Relaxed surfaces of GaPSiN4 (R-3)

Miller indices refer to the conventional cell with roughly a = 13.3 Å, c = 8.8 Å. A slab's termination, or an adsorbate's site, needn't be the most stable one. Unless it was free, the lattice is the bulk crystal's, which may come from another functional.

A (11-20) slab (12 Ga, 48 N, 12 P and 12 Si atoms), relaxed in r2SCAN:
84
Lattice="8.2416 0 0 3.1465 8.2399 0 0 0 26.0891" pbc="T T F"
P 9.954 4.823 6.767
N 7.454 0.982 7.516
N 4.908 2.166 7.521
N 9.817 6.398 7.451
N 6.847 6.842 7.491
N 4.246 7.128 7.523
Si 10.939 7.595 7.451
Ga 8.907 2.108 7.605
N 8.685 3.941 7.581
N 3.107 4.12 7.576
N 2.386 1.454 7.735
N 6.38 5.385 7.704
P 3.54 2.617 8.106
Ga 4.512 5.307 8.086
Si 5.631 7.943 8.115
Si 6.151 1.66 8.489
P 7.438 4.436 8.567
Ga 8.369 7.07 8.58
N 6.896 3.062 9.278
N 5.733 0.37 9.58
N 8.094 5.48 9.635
N 3.569 2.731 9.823
N 5.627 7.914 9.823
N 4.437 5.273 10.049
Ga 3.051 1.17 10.824
P 4.038 3.928 10.864
Si 5.188 6.632 10.858
Si 5.893 0.118 11.294
Ga 6.941 2.858 11.255
P 8.058 5.604 11.257
N 9.223 6.663 11.638
N 6.585 6.071 11.749
N 7.217 1.061 11.834
N 8.348 4.068 11.796
N 1.615 1.844 11.919
N 5.23 3.439 11.864
N 2.761 4.266 11.892
N 4.065 7.259 11.994
N 4.404 0.626 12.059
P 1.482 3.376 12.425
Si 0.512 0.618 12.47
Ga 2.63 6.115 12.468
Si 5.182 3.501 13.619
Ga 6.21 6.245 13.621
P 4.212 0.744 13.664
N 9.531 3.494 14.03
N 4.776 5.101 14.095
N 0.464 0.681 14.225
N 4.079 2.276 14.17
N 6.08 8.094 14.197
N 5.588 0.052 14.293
N 6.718 3.058 14.255
N 10.497 6.288 14.34
N 7.859 5.697 14.451
Ga 6.995 1.262 14.834
Si 8.042 4.001 14.795
P 9.025 6.756 14.832
P 1.656 0.192 15.225
Si 3.653 5.728 15.231
Ga 2.643 2.95 15.265
N 4.403 7.087 16.04
N 2.125 1.389 16.267
N 3.213 4.446 16.266
N 8.203 3.75 16.509
N 8.988 6.88 16.454
N 7.039 1.058 16.811
Ga 8.713 5.29 17.509
P 9.644 7.924 17.522
Si 7.785 2.46 17.6
P 2.154 1.503 17.983
Si 3.209 4.417 17.974
Ga 4.328 7.052 18.003
N 3.308 2.666 18.354
N 10.702 6.975 18.385
N 2.588 0 18.513
N 5.251 0.179 18.508
Ga 5.029 2.012 18.484
N 0.786 1.954 18.569
N 6.481 3.138 18.573
Si 6.143 4.765 18.639
N 4.595 5.231 18.566
N 10.235 5.518 18.599
N 7.265 5.962 18.638
P 7.128 7.536 19.322

A (11-20) slab (12 Ga, 48 N, 12 P and 12 Si atoms), relaxed in r2SCAN:
84
Lattice="8.2416 0 0 3.1465 8.2399 0 0 0 27.1085" pbc="T T F"
N 8.542 3.673 6.82
N 9.739 6.789 6.962
N 7.016 1.2 7.507
Ga 9.051 5.219 7.54
Si 8.114 2.493 7.826
P 10.021 7.883 7.997
Ga 5.647 1.832 8.818
N 3.803 2.432 8.87
N 1.145 1.852 8.995
N 4.972 4.998 9.047
Ga 4.672 6.863 9.04
N 6.125 8.12 8.979
N 7.601 5.864 9.103
N 2.972 7.543 9.123
N 8.786 8.217 9.198
N 7.05 3.067 9.303
Si 3.596 4.065 9.331
N 2.03 4.71 9.292
P 2.606 1.434 9.36
P 7.513 7.36 9.625
Si 6.563 4.659 9.677
Ga 8.372 2.27 10.534
Si 11.044 7.592 10.82
P 10.018 4.843 10.865
N 2.531 1.504 11.2
N 3.356 4.061 11.215
N 4.454 7.07 11.168
N 7.221 7.485 11.24
N 7.59 0.869 11.519
N 8.862 3.901 11.549
N 6.42 4.748 11.456
N 10.011 6.334 11.481
N 5.1 2.117 11.578
Si 5.709 8.056 11.834
P 3.667 2.545 11.931
Ga 4.686 5.33 11.943
Si 6.368 1.517 12.512
P 7.544 4.264 12.514
Ga 8.539 7.025 12.505
N 7.089 2.93 13.321
N 3.353 2.768 13.55
N 5.575 7.967 13.517
N 5.814 0.272 13.591
N 8.035 5.472 13.559
N 4.299 5.31 13.787
Ga 2.849 1.214 14.604
P 3.844 3.975 14.594
Si 5.02 6.723 14.597
Ga 6.702 2.909 15.166
P 7.721 5.695 15.177
Si 5.679 0.184 15.275
N 6.288 6.123 15.53
N 1.377 1.906 15.627
N 2.526 4.339 15.56
N 3.798 7.371 15.589
N 4.968 3.492 15.652
N 4.167 0.754 15.868
N 6.934 1.17 15.94
N 8.032 4.179 15.894
N 8.857 6.736 15.909
P 1.37 3.397 16.244
Si 0.344 0.648 16.289
Ga 3.016 5.97 16.574
Si 4.826 3.581 17.432
P 3.875 0.88 17.483
P 8.782 6.806 17.749
N 9.359 3.53 17.816
Si 7.792 4.175 17.778
N 4.338 5.172 17.805
N 2.602 0.023 17.911
N 8.416 0.697 17.986
N 3.787 2.376 18.005
N 5.263 0.12 18.13
Ga 6.716 1.377 18.069
N 6.416 3.241 18.061
N 10.243 6.388 18.114
N 7.585 5.808 18.239
Ga 5.741 6.408 18.291
P 1.367 0.357 19.111
Si 3.274 5.747 19.282
Ga 2.337 3.021 19.569
N 4.372 7.04 19.602
N 1.649 1.451 20.146
N 2.846 4.567 20.288

A (01-12) slab (18 Ga, 72 N, 18 P and 18 Si atoms), relaxed in r2SCAN:
126
Lattice="8.2416 0 0 0 13.3357 0 0 0 26.1889" pbc="T T F"
N 2.962 11.253 6.275
Ga 7.51 8.182 6.36
N 3.487 1.9 7.062
N 3.039 11.429 7.354
N 3.085 6.408 7.55
P 2.25 7.729 7.564
N 6.48 7.069 7.726
Ga 2.063 1.342 7.926
P 0.846 4.16 8.039
Ga 6.202 5.287 8.018
N 6.037 1.547 8.07
N 5.614 11.669 8.142
Si 6.265 13.154 8.122
N 0.615 2.479 8.186
Si 4.507 2.458 8.228
N 4.66 4.299 8.152
P 3.493 5.351 8.724
N 7.866 13.299 8.652
N 7.978 8.89 8.775
Si 7.578 1.658 8.906
N 7.69 4.59 8.991
N 2.34 8.507 9.034
N 2.152 4.491 9.115
P 6.742 7.9 9.091
Si 2.7 11.754 9.323
N 2.507 0.063 9.382
N 1.25 10.908 9.444
N 5.481 8.905 9.454
Si 5.51 10.676 9.527
P 0.995 9.301 9.656
N 4.198 2.239 9.959
N 3.997 6.216 10.04
Ga 8.165 12.14 10.09
Ga 3.856 8.166 10.19
N 3.954 11.056 10.151
N 7.136 6.857 10.364
P 7.403 5.195 10.489
Si 3.063 1.155 10.605
N 7.31 1.88 10.601
N 6.662 11.16 10.785
Ga 2.007 3.965 10.952
N 5.992 4.574 10.979
N 1.672 2.072 11.121
Ga 5.636 2.711 11.082
N 0.882 8.9 11.232
N 0.387 4.874 11.499
Si 4.615 5.492 11.5
P 0.25 1.481 11.618
N 0.445 13.158 11.683
Ga 7.684 7.817 11.939
Ga 3.768 11.77 11.893
N 3.771 0.355 11.976
N 3.559 8.739 12.011
N 3.441 4.422 12.132
P 6.544 10.657 12.332
N 6.324 9.062 12.44
Si 2.031 9.376 12.449
N 2.058 11.137 12.403
N 5.134 6.554 12.736
P 0.886 12.139 12.894
N 5.509 2.17 12.954
Si 4.878 8.224 12.97
N 8.141 2.01 13.134
N 5.195 11.326 13.055
Si 0.218 5.112 13.219
N 7.828 11.165 13.235
P 4.209 1.197 13.295
N 8.203 6.782 13.453
Si 3.064 3.96 13.74
N 7.013 4.273 13.749
N 3.037 2.198 13.786
P 6.792 2.679 13.857
N 1.654 8.914 14.057
N 1.536 4.597 14.178
Ga 5.653 5.519 14.25
N 1.324 12.98 14.213
Ga 1.327 1.566 14.296
N 4.65 0.178 14.506
P 4.845 11.855 14.571
Si 0.48 7.844 14.689
N 4.708 8.462 14.69
N 4.213 4.435 14.957
Ga 7.7 10.625 15.107
N 3.423 11.263 15.067
N 7.344 8.762 15.21
Ga 3.088 9.371 15.237
N 6.674 2.175 15.404
N 6.027 11.455 15.588
Si 2.032 12.181 15.584
P 5.934 8.14 15.7
N 6.201 6.479 15.825
N 1.142 2.28 16.038
Ga 1.239 5.169 15.999
Ga 5.171 1.195 16.099
N 1.098 7.12 16.149
N 0.897 11.097 16.23
P 4.1 4.034 16.533
N 3.845 2.428 16.745
Si 7.826 2.659 16.662
N 7.856 4.431 16.735
N 2.588 13.272 16.807
Si 2.395 1.582 16.866
P 6.595 5.435 17.098
N 2.943 8.845 17.074
N 2.755 4.829 17.155
N 5.647 8.746 17.198
Si 5.759 11.677 17.283
N 5.358 4.446 17.414
N 5.471 0.037 17.537
P 1.602 7.985 17.465
N 7.723 1.666 18.047
N 0.435 9.036 18.037
Si 0.588 10.877 17.961
N 4.48 10.857 18.003
Si 7.072 0.182 18.067
N 7.3 11.788 18.119
Ga 7.135 8.048 18.171
P 4.249 9.175 18.15
Ga 3.032 11.993 18.263
N 6.857 6.267 18.463
P 2.845 5.607 18.625
N 2.01 6.928 18.639
N 2.056 1.906 18.835
N 1.608 11.435 19.127
Ga 5.826 5.154 19.828
N 2.133 2.082 19.914

A (10-11) slab (12 Ga, 48 N, 12 P and 12 Si atoms), relaxed in r2SCAN:
84
Lattice="8.2416 0 0 -2.5476 7.838 0 0 0 27.3968" pbc="T T F"
N 2.678 7.703 7.142
P 4.151 0.864 7.51
N 1.801 4.961 7.561
N -0.514 2.958 7.741
Ga 3.318 3.935 7.73
N 0.033 0.314 7.869
N 4.4 2.402 7.882
P -1.204 7.386 7.876
N 2.683 0.44 7.972
N 4.242 5.517 8.202
Si 2.704 6.289 8.185
N -1.19 5.89 8.303
Ga 0.21 4.472 8.434
P -0.295 1.746 8.666
Si 5.554 5.521 9.248
N 6.559 1.35 9.481
Si 5.297 2.479 9.493
N 0.929 1.906 9.83
N 2.251 6.782 9.788
Ga 2.545 0.995 9.988
N 5.756 4.023 9.983
N 0.558 4.587 10.413
N 4.046 1.968 10.556
N 5.392 6.669 10.568
Ga 3.74 7.669 10.554
Si 1.102 6.118 10.881
N -0.27 7.212 10.9
Si 0.766 3.049 11.107
P -1.684 6.957 11.657
Ga 6.25 3.964 11.808
N -0.678 2.608 11.995
Si 3.654 2.362 12.184
N 2.089 3.045 12.217
N 6.092 0.378 12.409
N 1.806 6.187 12.493
N -1.451 5.627 12.62
N 0.499 0.369 12.668
P 7.371 1.292 12.903
N 4.754 3.481 12.923
N 3.607 0.874 13.103
P 2.222 7.586 13.197
Ga 1.832 4.492 13.419
Ga 1.913 0.663 13.978
P -1.024 5.408 14.2
N 0.138 4.282 14.293
N 7.232 1.675 14.474
P 4.616 3.864 14.494
N 3.246 4.787 14.729
N 2.649 7.367 14.777
N -0.609 6.807 14.904
N 5.894 4.778 14.987
N 1.656 2.11 15.18
Si 0.091 2.793 15.213
N 4.424 2.547 15.402
Ga 5.737 1.191 15.589
P 2.882 6.036 15.739
Si 2.979 2.106 16.29
N 1.468 5.781 16.497
Si 0.095 6.876 16.516
N -0.301 3.187 16.841
Ga 5.7 5.324 16.843
N 4.047 6.324 16.828
N 3.187 0.569 16.984
N 6.231 1.133 17.414
Ga 1.2 4.16 17.409
N 2.816 3.249 17.567
N -1.053 6.211 17.609
Si 6.69 2.676 17.904
N 5.428 3.805 17.916
Si 3.886 7.473 18.149
P 4.041 3.41 18.731
Ga 3.535 0.683 18.963
N 2.388 7.104 19.094
Si -1.506 6.704 19.211
N 5.197 7.477 19.194
N 1.063 4.716 19.425
N -0.655 2.754 19.515
N 3.713 4.841 19.528
P 2.402 5.607 19.521
Ga 0.427 1.22 19.667
N 4.259 2.197 19.656
N 1.944 0.194 19.835
P -0.406 4.292 19.887
N -1.481 5.29 20.255

A (0001) slab (24 Ga, 96 N, 24 P and 24 Si atoms), relaxed in r2SCAN:
168
Lattice="13.3357 0 0 6.6678 11.549 0 0 0 24.5562" pbc="T T F"
N 2.193 1.257 6.906
N 11.151 1.271 6.906
N 15.423 3.981 6.901
N 9.072 7.751 6.901
N 6.66 9.021 6.906
N 15.512 11.366 6.901
N 6.471 1.305 7.2
N 8.97 4.952 7.2
N 4.563 5.292 7.2
N 12.698 5.919 7.207
Ga 14.568 6.057 7.209
Ga 11.297 7.453 7.209
N 15.197 8.037 7.207
N 12.112 9.142 7.207
Ga 14.141 9.588 7.209
P 14.795 2.533 7.323
P 8.132 9.018 7.323
P 17.08 11.546 7.323
Si 8.062 1.31 7.354
Si 3.772 3.913 7.354
Si 8.17 6.326 7.354
N 8.838 2.359 8.434
N 4.292 2.716 8.434
N 6.874 6.474 8.434
Ga 2.646 0.241 8.452
Si 5.424 1.395 8.49
Ga 11.804 2.171 8.452
N 13.702 2.551 8.496
Si 9.415 4 8.49
Si 5.164 6.154 8.49
Ga 5.554 9.137 8.452
N 8.694 9.956 8.496
N 17.611 10.591 8.496
N 11.179 3.984 8.554
P 12.086 5.328 8.618
N 17.632 7.689 8.554
P 16.014 7.803 8.618
P 11.907 9.967 8.618
N 11.196 11.425 8.554
N 15.453 6.267 8.904
N 11.037 6.582 8.904
N 13.517 10.249 8.904
N 13.173 5.283 9.894
N 15.51 8.767 9.894
N 11.324 9.048 9.894
N 2.166 1.12 10.127
N 11.283 1.316 10.127
N 6.216 1.604 10.1
Ga 8.136 1.648 10.085
Si 14.499 2.499 10.073
Ga 4.027 3.679 10.085
N 15.463 3.948 10.082
N 8.838 4.581 10.1
N 4.949 5.364 10.1
P 14.828 5.435 10.138
Ga 7.841 6.222 10.085
P 10.629 7.539 10.138
N 9.023 7.733 10.082
N 6.554 9.113 10.127
Si 8.251 9.292 10.073
P 14.55 10.124 10.138
Si 17.258 11.307 10.073
N 15.521 11.417 10.082
N 13.448 2.56 11.402
N 8.828 10.172 11.402
N 17.731 10.366 11.402
Si 2.708 0.235 11.486
N 4.456 0.184 11.541
P 5.439 1.462 11.519
Si 11.778 2.228 11.486
N 10.949 3.767 11.541
P 9.35 3.979 11.519
P 5.215 6.108 11.519
N 15.146 6.227 11.519
N 11.155 6.868 11.519
N 4.599 7.598 11.541
Si 5.517 9.086 11.486
N 13.706 10.004 11.519
Ga 12.185 5.228 11.567
Ga 16.051 7.939 11.567
Ga 11.771 9.932 11.567
N 8.672 2.471 11.743
N 4.472 2.804 11.743
N 6.86 6.275 11.743
N 6.476 1.425 12.813
N 8.864 4.896 12.813
N 4.664 5.229 12.813
N 8.737 0.101 13.016
N 2.181 0.831 13.038
N 11.525 1.473 13.038
P 8.121 1.592 13.037
Ga 14.486 2.472 12.989
P 3.986 3.72 13.037
N 2.387 3.932 13.016
P 7.897 6.237 13.037
N 8.88 7.516 13.016
N 6.298 9.245 13.038
Ga 8.233 9.317 12.989
Ga 17.288 11.31 12.989
Si 14.893 5.472 13.07
Si 10.628 7.464 13.07
Si 14.486 10.162 13.07
N 13.224 5.14 13.154
N 15.608 8.882 13.154
N 11.175 9.076 13.154
P 2.707 0.161 14.418
P 11.843 2.264 14.418
N 15.388 6.383 14.43
N 11.17 6.58 14.43
P 5.453 9.125 14.418
N 13.449 10.135 14.43
Ga 5.495 1.477 14.472
N 8.387 2.336 14.456
N 4.497 3.118 14.456
N 11.209 3.752 14.474
Ga 9.309 4.02 14.472
Si 12.173 5.2 14.483
Ga 5.199 6.052 14.472
N 7.12 6.095 14.456
N 17.818 7.831 14.474
Si 16.081 7.942 14.483
Si 11.753 9.956 14.483
N 10.98 11.515 14.474
N 13.498 2.417 14.662
N 8.679 10.2 14.662
N 17.829 10.481 14.662
N 2.299 1.118 15.652
N 11.218 1.432 15.652
N 6.486 8.999 15.652
P 14.585 2.371 15.938
P 8.097 9.281 15.938
P 17.325 11.446 15.938
N 9.04 0.01 16.002
N 2.157 3.715 16.002
N 8.807 7.824 16.002
N 6.462 1.225 16.122
Si 8.172 1.545 16.066
Si 3.92 3.699 16.066
N 9.044 4.983 16.122
N 12.969 5.148 16.06
N 4.498 5.341 16.122
Ga 14.867 5.529 16.104
Si 7.912 6.304 16.066
Ga 10.69 7.458 16.104
N 15.728 8.657 16.06
N 11.31 9.292 16.06
Ga 14.45 10.111 16.104
Si 5.165 1.373 17.202
Si 9.564 3.787 17.202
P 11.876 5.166 17.233
Si 5.274 6.389 17.202
P 16.26 7.702 17.233
P 11.872 10.23 17.233
Ga 2.038 0.247 17.347
Ga 12.103 1.642 17.347
N 13.973 1.781 17.35
Ga 5.862 9.66 17.347
N 7.891 10.106 17.35
N 18.142 11.211 17.35
N 8.773 2.407 17.356
N 4.366 2.748 17.356
N 6.864 6.394 17.356
N 11.249 3.718 17.655
N 11.143 6.442 17.65
N 15.521 6.429 17.65
N 17.827 7.883 17.655
N 13.344 10.227 17.65
N 10.931 11.497 17.655
